Relaxed structures: Si0.4375Ge0.5625/Si0.875Ge0.03125Sn0.09375 on Si(001)

Each layer is strained to the substrate's lattice, and an alloy is one quasirandom cell.

A superlattice of the two layers (Ge29Si64Sn3), relaxed in r2SCAN:
96
Lattice="7.682 0 0 0 7.682 0 0 0 33.7498" pbc="T T T"
Ge 3.854 3.848 0.646
Ge 7.669 3.841 0.636
Si 7.652 7.671 0.639
Ge 3.875 7.664 0.654
Ge 1.912 3.859 2.095
Ge 5.77 3.861 2.117
Ge 1.89 7.658 2.06
Si 5.793 7.652 2.064
Ge 1.914 1.907 3.534
Ge 5.77 1.871 3.51
Si 1.89 5.77 3.5
Si 5.794 5.799 3.486
Si 3.85 1.903 4.916
Si 7.676 1.885 4.938
Ge 3.846 5.775 4.862
Si 7.678 5.795 4.881
Ge 3.84 0.013 6.344
Ge 3.872 3.824 6.313
Ge 7.653 3.855 6.278
Si 0 7.665 6.31
Ge 1.907 3.86 7.739
Si 5.778 3.863 7.735
Si 1.886 7.659 7.71
Si 5.795 7.66 7.709
Ge 1.879 1.876 9.146
Ge 5.802 1.912 9.116
Si 1.909 5.799 9.115
Si 5.773 5.771 9.089
Ge 3.847 5.779 10.492
Ge 7.675 5.803 10.528
Ge 3.848 1.908 10.553
Si 7.672 1.886 10.584
Ge 0.002 3.829 11.942
Si 7.651 0.016 11.987
Ge 3.835 3.861 11.968
Ge 3.872 7.666 12.008
Ge 1.906 3.869 13.426
Ge 5.772 3.867 13.408
Ge 1.889 7.664 13.407
Si 5.79 7.665 13.41
Ge 5.763 1.901 14.833
Si 1.884 5.772 14.842
Si 5.795 5.788 14.801
Ge 1.917 1.92 14.871
Ge 3.855 5.746 16.193
Si 7.664 5.777 16.215
Si 3.853 1.945 16.257
Si 7.667 1.916 16.263
Ge 3.86 0.015 17.644
Si 3.853 3.838 17.639
Si 7.668 3.858 17.576
Si 7.658 7.675 17.617
Si 5.795 3.849 18.993
Si 1.886 3.861 18.952
Si 1.886 7.672 18.97
Si 5.791 0.001 19.059
Si 1.885 1.92 20.283
Si 1.89 5.773 20.342
Si 5.794 1.95 20.396
Si 5.789 5.74 20.404
Si 3.784 2.007 21.627
Si 3.812 5.683 21.678
Si 0.059 1.912 21.756
Si 0.027 5.788 21.797
Si 0.141 3.833 23.085
Si 3.68 3.825 23.062
Si 0.042 0.031 23.207
Sn 3.824 0.026 23.205
Sn 5.748 3.734 24.487
Si 5.894 0.125 24.642
Si 1.909 3.837 24.61
Si 1.812 7.678 24.745
Si 1.898 1.944 26.051
Si 1.891 5.728 26.063
Si 5.793 1.857 26.161
Sn 5.788 5.831 26.166
Si 3.817 1.922 27.44
Si 0.034 1.931 27.505
Si 3.696 5.741 27.548
Si 0.148 5.738 27.619
Si 0.052 0.019 28.903
Ge 3.784 0.018 28.895
Si 0.032 3.807 28.926
Si 3.812 3.808 28.873
Si 5.755 3.832 30.234
Si 5.781 7.678 30.23
Si 1.896 0.027 30.336
Si 1.931 3.8 30.303
Si 5.762 1.911 31.611
Si 1.918 5.753 31.638
Si 5.765 5.759 31.599
Si 1.921 1.917 31.704
Si 3.865 1.912 33.01
Si 7.659 1.895 33.016
Si 3.852 5.76 32.972
Si 7.671 5.776 32.991
